Relaxed point defects in Pb2MgO5 (Cmcm)

Each is one defect in a periodic cell, named by the atoms that it adds and removes. Nearby atoms may have rearranged, and its site needn't be the most stable one. Unless it was free, the lattice is the bulk crystal's, which may come from another functional.

Fe in place of one Pb atom (FeMg10O50Pb19, charge +3, atomic moments summing to 2.9 μB), loosely relaxed in HSE06:
80
Lattice="0 0 -10.4585 0 10.8121 0 10.2932 5.4061 0" pbc="T T T"
Fe 10.073 6.818 -10.031
O 1.663 1.717 -9.689
Pb 6.196 6.841 -9.747
Pb 2.052 6.894 -9.707
O 4.11 7.542 -9.717
Pb 4.254 12.205 -9.723
Pb 8.28 12.303 -9.72
O 6.231 12.974 -9.661
O 8.427 7.46 -9.604
O 0.008 7.744 -9.628
O 10.027 16.024 -9.357
O 2.049 4.774 -9.264
O 6.148 4.818 -9.243
O 4.194 10.194 -9.228
O 8.276 10.234 -9.238
O 0.858 2.188 -8.657
O 4.025 2.484 -7.906
O 6.177 7.928 -7.871
Mg 6.236 3.396 -7.837
O 2.06 7.945 -7.835
Mg 4.106 8.771 -7.823
Mg 7.988 8.887 -7.834
O 8.258 13.366 -7.824
Mg 10.27 14.194 -7.785
Mg 2.286 3.545 -7.747
O 6.147 4.841 -6.457
O 2.052 4.911 -6.408
O 4.109 10.243 -6.446
O 0.039 10.251 -6.432
O 8.246 10.274 -6.438
O 8.403 7.583 -6.231
O 1.965 2.222 -6.057
Pb 6.22 6.861 -5.961
O -0.001 7.591 -5.963
O 4.143 7.579 -5.984
O 6.133 12.991 -6.035
Pb 2.076 6.932 -5.887
Pb 4.089 12.262 -5.934
Pb 8.207 12.312 -5.921
Pb 0.023 1.414 -5.81
O 6.252 8.626 -4.554
O 4.063 3.231 -4.507
Pb 6.14 3.947 -4.512
Pb 2.037 3.995 -4.486
Pb 4.151 9.342 -4.505
Pb 8.26 9.403 -4.506
Pb 10.284 14.714 -4.49
O 2.079 8.664 -4.417
O 10.287 8.652 -4.407
O 8.195 14.066 -4.446
O 2.054 6.002 -3.956
O 6.264 5.983 -4.025
O 4.082 11.378 -3.999
O 8.204 11.416 -3.99
O 0.001 0.52 -3.917
O 2.038 2.905 -2.584
Mg 6.231 7.409 -2.617
Mg 2.031 7.463 -2.589
Mg 10.253 7.459 -2.608
O 4.21 8.286 -2.601
O 8.236 8.328 -2.608
Mg 4.084 12.806 -2.594
Mg 8.228 12.85 -2.596
O 6.075 13.7 -2.585
O 10.279 13.681 -2.606
O 1.931 6.027 -1.174
O 6.187 5.972 -1.221
O 10.118 6.03 -1.19
O 4.107 11.364 -1.192
O 8.349 11.409 -1.189
O 2.035 8.716 -0.769
O 8.224 14.073 -0.78
Pb 6.147 3.939 -0.714
Pb 2.004 3.984 -0.748
O 10.274 8.488 -0.692
O 6.255 8.621 -0.665
Pb 4.14 9.31 -0.709
Pb 8.27 9.372 -0.712
Pb 10.265 14.754 -0.741
O 4.016 3.173 -0.62

Fe in place of one Pb atom (FeMg10O50Pb19, charge +2, atomic moments summing to 3.7 μB), loosely relaxed in HSE06:
80
Lattice="0 0 -10.4585 0 10.8121 0 10.2932 5.4061 0" pbc="T T T"
Fe 10.216 6.921 -9.859
Pb 6.21 6.833 -9.759
O 1.767 1.882 -9.684
Pb 2.05 6.896 -9.728
O 8.429 7.437 -9.709
O 4.121 7.54 -9.708
Pb 4.138 12.224 -9.725
Pb 8.255 12.305 -9.736
O 6.185 12.95 -9.692
O 0.003 7.778 -9.639
O 10.16 16.085 -9.275
O 2.044 4.803 -9.244
O 6.141 4.805 -9.245
O 4.174 10.199 -9.236
O 8.243 10.234 -9.24
O 0.227 2.352 -8.231
O 4.034 2.504 -7.892
O 6.224 7.915 -7.893
Mg 8.117 8.835 -7.854
Mg 2.115 3.419 -7.818
Mg 6.177 3.37 -7.847
O 2.059 7.941 -7.841
Mg 4.122 8.762 -7.845
O 8.235 13.352 -7.837
Mg 10.282 14.185 -7.79
O 6.143 4.822 -6.457
O 4.143 10.228 -6.456
O 8.262 10.252 -6.451
O 2.028 4.854 -6.439
O 0.017 10.226 -6.447
O 8.356 7.569 -6.18
O 2.007 2.174 -6.053
Pb 6.224 6.852 -5.972
O 4.154 7.561 -6.02
O 6.141 12.974 -6.029
O 10.29 12.985 -5.983
Pb 0.029 1.421 -5.929
Pb 2.076 6.893 -5.923
Pb 4.096 12.256 -5.945
Pb 8.215 12.293 -5.931
O 0.001 3.23 -4.466
O 4.078 3.225 -4.484
Pb 6.153 3.935 -4.511
Pb 2.043 3.968 -4.504
O 6.245 8.619 -4.528
Pb -0.001 9.328 -4.498
Pb 4.148 9.33 -4.521
Pb 8.269 9.376 -4.515
O 2.079 8.648 -4.45
O 8.209 14.052 -4.441
O 0.003 0.548 -3.97
O 2.077 5.992 -3.985
O 6.271 5.975 -4.029
O 4.082 11.368 -4.008
O 8.216 11.4 -3.995
O 2.02 2.904 -2.594
Mg 6.223 7.409 -2.622
Mg 10.285 7.436 -2.61
Mg 2.026 7.462 -2.602
O -0.001 8.323 -2.594
O 4.193 8.28 -2.611
O 8.273 8.313 -2.605
Mg 4.074 12.811 -2.608
Mg 8.264 12.855 -2.6
O 6.093 13.686 -2.588
O 1.947 6.017 -1.192
O 6.179 5.958 -1.228
O 4.079 11.369 -1.202
O 8.346 11.405 -1.196
O 10.263 6.111 -1.078
O 2.044 8.712 -0.768
O 8.238 14.098 -0.774
O 4.016 3.192 -0.654
Pb 6.143 3.916 -0.712
Pb 2 3.967 -0.716
O 6.244 8.62 -0.704
Pb 4.142 9.317 -0.714
Pb 8.277 9.353 -0.705
Pb 10.279 14.835 -0.71
O 0 3.137 -0.629

Fe in place of one Pb atom (FeMg10O50Pb19, charge +1, atomic moments summing to 2.9 μB), relaxed in HSE06:
80
Lattice="0 0 -10.4585 0 10.8121 0 10.2932 5.4061 0" pbc="T T T"
Fe 0 1.597 -9.78
Pb 6.234 6.834 -9.753
Pb 4.058 12.242 -9.752
O 1.882 2.049 -9.739
Pb 2.055 6.902 -9.742
O 4.13 7.545 -9.709
O 8.412 7.453 -9.738
Pb 8.24 12.306 -9.742
O 6.165 12.949 -9.712
O 0.001 7.805 -9.638
O 2.051 4.837 -9.233
O 6.153 4.804 -9.239
O 4.135 10.21 -9.24
O 8.231 10.24 -9.236
O 0.002 10.768 -9.211
O -0.001 2.467 -8.034
O 4.044 2.501 -7.892
Mg 1.991 3.347 -7.878
Mg 6.148 3.354 -7.853
O 6.253 7.905 -7.892
Mg 4.145 8.761 -7.854
Mg 8.301 8.751 -7.88
O 2.059 7.936 -7.84
Mg 0 8.754 -7.78
O 8.234 13.341 -7.84
O 2.021 4.817 -6.458
O 6.144 4.806 -6.453
O 4.147 10.213 -6.455
O 8.276 10.222 -6.459
O 10.288 15.617 -6.461
O 2.023 2.139 -6.057
O 8.27 7.545 -6.054
Pb 0 1.432 -5.999
Pb 6.202 6.843 -5.961
O 4.151 7.548 -6.035
O -0.001 7.552 -5.983
Pb 4.09 12.248 -5.961
O 6.143 12.953 -6.032
Pb 2.074 6.857 -5.94
Pb 8.218 12.262 -5.939
O 0 3.22 -4.501
O 4.085 3.217 -4.456
Pb 2.04 3.94 -4.522
Pb 6.156 3.92 -4.513
O 2.075 8.636 -4.469
O 6.207 8.624 -4.457
Pb 0 9.339 -4.509
Pb 4.137 9.327 -4.515
Pb 8.254 9.345 -4.523
O 8.218 14.041 -4.465
O 0.003 0.559 -4.008
O 2.082 5.975 -4.001
O 6.219 5.962 -4.017
O 4.074 11.368 -4.016
O 8.21 11.379 -4.001
Mg 0 2.02 -2.626
O 1.987 2.9 -2.599
Mg 6.209 7.411 -2.617
Mg 2.036 7.451 -2.612
O 0.001 8.35 -2.595
O 4.137 8.264 -2.601
O 8.305 8.305 -2.6
Mg 4.083 12.818 -2.616
Mg 8.258 12.856 -2.611
O 6.154 13.669 -2.599
O 1.947 6.006 -1.202
O 6.19 5.959 -1.222
O 4.107 11.367 -1.223
O 8.359 11.412 -1.202
O 0.002 0.735 -1.039
O 2.04 8.716 -0.755
O 8.252 14.122 -0.755
O 4.055 3.217 -0.739
Pb 2.02 3.945 -0.694
Pb 6.147 3.914 -0.709
O 6.235 8.621 -0.746
Pb 4.145 9.322 -0.711
Pb 8.271 9.349 -0.696
Pb 0 9.465 -0.697
O 10.292 8.578 -0.57

Fe in place of one Pb atom (FeMg10O50Pb19, atomic moments summing to 1.9 μB), loosely relaxed in HSE06:
80
Lattice="0 0 -10.4585 0 10.8121 0 10.2932 5.4061 0" pbc="T T T"
O 1.867 2.025 -9.762
Pb 6.263 6.832 -9.756
Fe 10.291 6.939 -9.847
O 8.43 7.424 -9.764
Pb 4.027 12.241 -9.754
Pb 2.057 6.893 -9.738
O 4.145 7.532 -9.701
Pb 8.236 12.3 -9.736
O 6.149 12.936 -9.703
O 0.001 7.723 -9.63
O 2.057 4.826 -9.229
O 6.154 4.802 -9.234
O 4.134 10.209 -9.236
O 8.229 10.23 -9.232
O 0.002 10.624 -9.228
O 10.291 7.867 -7.959
O 4.037 2.497 -7.894
Mg 1.948 3.33 -7.878
Mg 6.144 3.348 -7.853
O 6.263 7.902 -7.898
Mg 8.343 8.737 -7.877
Mg 4.148 8.755 -7.856
O 2.071 7.947 -7.84
Mg 0 8.819 -7.831
O 8.222 13.351 -7.839
O 2.024 4.822 -6.46
O 6.153 4.806 -6.452
O 4.141 10.212 -6.454
O 8.269 10.228 -6.462
O 10.29 15.614 -6.438
Pb 0 1.445 -6.033
O 2.047 2.148 -6.019
Pb 6.202 6.85 -5.964
O 4.149 7.547 -6.032
O -0.001 7.565 -5.995
O 8.245 7.555 -6.015
Pb 4.09 12.255 -5.962
O 6.144 12.952 -6.027
Pb 2.062 6.867 -5.95
Pb 8.23 12.272 -5.948
O 4.1 3.233 -4.454
O 0 3.252 -4.498
Pb 2.045 3.945 -4.521
Pb 6.16 3.924 -4.508
O 2.073 8.647 -4.461
O 6.193 8.639 -4.455
Pb 4.134 9.332 -4.51
Pb 0 9.361 -4.492
Pb 8.249 9.353 -4.523
O 8.221 14.052 -4.456
O 0.002 0.599 -4.025
O 2.071 5.99 -4.006
O 6.2 5.969 -4.016
O 4.092 11.375 -4.015
O 8.223 11.395 -4.003
Mg 0.001 2.057 -2.627
O 2.013 2.895 -2.615
Mg 6.21 7.416 -2.615
Mg 2.034 7.457 -2.599
O 4.139 8.267 -2.6
O 8.279 8.301 -2.616
O 0.002 8.374 -2.578
Mg 4.082 12.822 -2.614
Mg 8.26 12.864 -2.598
O 6.152 13.672 -2.598
O 1.981 5.996 -1.206
O 6.19 5.95 -1.227
O 4.107 11.357 -1.226
O 8.319 11.403 -1.204
O 0.002 0.771 -1.065
O 4.056 3.216 -0.742
Pb 2.013 3.937 -0.698
Pb 6.151 3.902 -0.7
O 6.236 8.62 -0.745
O 2.052 8.691 -0.744
Pb 4.142 9.308 -0.702
Pb 8.279 9.344 -0.701
O 8.24 14.098 -0.744
O 10.292 8.647 -0.62
Pb -0.001 9.487 -0.649

Fe in place of one Pb atom (FeMg10O50Pb19, charge -4, atomic moments summing to 2 μB), loosely relaxed in HSE06:
80
Lattice="0 0 -10.4585 0 10.8121 0 10.2932 5.4061 0" pbc="T T T"
Fe 10.286 6.848 -9.796
O 2.02 2.127 -9.716
Pb 2.063 6.891 -9.738
Pb 6.243 6.879 -9.747
O 4.155 7.514 -9.67
O 8.278 7.516 -9.702
Pb 4.052 12.281 -9.747
Pb 8.228 12.294 -9.737
O 6.135 12.943 -9.692
O 0.001 7.64 -9.633
O 2.061 4.847 -9.204
O 6.161 4.826 -9.238
O 4.133 10.223 -9.243
O 8.241 10.244 -9.21
O 0.004 10.469 -9.21
O 0.011 2.42 -7.977
Mg 1.985 3.314 -7.887
Mg 6.155 3.364 -7.853
O 2.075 8.001 -7.866
O 6.193 7.97 -7.854
Mg 8.314 8.715 -7.891
Mg 4.139 8.763 -7.856
Mg 0.001 8.851 -7.874
O 8.21 13.407 -7.855
O 4.105 2.562 -7.839
O 2.021 4.791 -6.457
O 6.169 4.807 -6.451
O 4.131 10.217 -6.462
O 8.276 10.197 -6.463
O 0.005 10.206 -6.433
Pb 0.004 1.445 -6.03
O 2.051 2.121 -6.025
Pb 2.051 6.863 -5.975
Pb 6.188 6.866 -5.969
O 0.002 7.536 -6.046
O 4.124 7.506 -6.038
O 8.248 7.513 -6.047
Pb 4.109 12.27 -5.966
Pb 8.246 12.268 -5.976
O 6.172 12.933 -6.011
O 0 3.256 -4.48
Pb 2.044 3.928 -4.503
Pb 6.178 3.924 -4.502
Pb 4.112 9.332 -4.502
Pb 8.247 9.335 -4.506
Pb 10.291 14.76 -4.48
O 4.107 3.279 -4.433
O 2.044 8.666 -4.437
O 6.191 8.666 -4.445
O 8.236 14.082 -4.433
O 2.043 5.982 -4.009
O 6.192 5.982 -4.014
O 10.287 6.011 -4.006
O 4.096 11.407 -4.017
O 8.247 11.396 -4.012
O 2.022 2.846 -2.611
Mg 2.035 7.437 -2.601
Mg 6.192 7.44 -2.618
Mg 10.291 7.451 -2.578
O 4.118 8.217 -2.602
O 8.268 8.246 -2.611
Mg 8.256 12.848 -2.601
Mg 4.099 12.856 -2.617
O 6.177 13.637 -2.612
O 10.292 13.705 -2.555
O 2.01 5.975 -1.209
O 6.183 5.981 -1.234
O 4.111 11.391 -1.238
O 8.272 11.385 -1.213
O 10.283 6.13 -1.042
O 4.098 3.301 -0.833
O 2.054 8.692 -0.777
O 6.201 8.684 -0.815
O 8.224 14.112 -0.785
O 0.005 3.248 -0.688
Pb 2.019 3.908 -0.674
Pb 6.156 3.933 -0.723
Pb 4.133 9.332 -0.727
Pb 8.278 9.31 -0.679
Pb 10.289 14.849 -0.654
